Relaxed point defects in ErMo15C8 (P1)

Each is one defect in a periodic cell, named by the atoms that it adds and removes. Nearby atoms may have rearranged, and its site needn't be the most stable one. Unless it was free, the lattice is the bulk crystal's, which may come from another functional.

Mo in place of one Er atom (C16ErMo31), relaxed in r2SCAN:
48
Lattice="-4.7212 6.0534 5.2114 -4.7212 6.0534 -5.2114 -4.7212 -6.0534 -5.2114" pbc="T T T"
Mo -8.225 -0.787 -7.364
Mo -8.254 2.331 -7.375
C -7.088 0.758 -6.535
C -9.437 3.788 -6.482
Mo -5.974 5.247 -5.664
Mo -6.004 -3.706 -5.576
Mo -5.882 -0.741 -5.641
Mo -10.652 2.284 -5.617
Mo -5.911 2.282 -5.649
Mo -10.588 5.312 -5.642
Mo -8.283 0.745 -4.819
Mo -8.232 3.749 -4.776
C -7.079 -0.729 -3.942
C -9.442 2.255 -3.905
C -4.726 2.296 -3.923
C -11.721 5.224 -3.873
C -7.087 5.325 -3.893
C -4.816 -3.657 -3.833
Mo -5.857 0.73 -3.068
Mo -5.945 -2.242 -2.964
Mo -10.63 3.709 -2.997
Mo -5.905 3.798 -3.03
Mo -10.554 6.736 -2.995
Mo -5.92 6.816 -2.987
Mo -8.294 -0.731 -2.248
Mo -3.559 -0.728 -2.196
Mo -8.175 2.335 -2.24
Mo -3.526 2.272 -2.205
Mo -8.301 5.315 -2.179
Mo -8.257 8.346 -2.191
C -7.012 0.743 -1.406
C -2.351 0.757 -1.291
C -9.432 3.74 -1.289
C -4.721 3.761 -1.305
C -7.085 6.801 -1.3
C -9.43 9.837 -1.316
Mo -5.892 2.286 -0.455
Mo -5.88 5.306 -0.429
Er -8.365 0.728 0.405
Mo -3.572 0.737 0.42
Mo -8.284 3.827 0.443
Mo -3.511 3.768 0.421
Mo -8.27 6.803 0.425
Mo -8.195 9.766 0.401
C -4.746 2.265 1.302
C -7.057 5.322 1.313
Mo -5.942 3.735 2.182
Mo -5.86 6.768 2.216
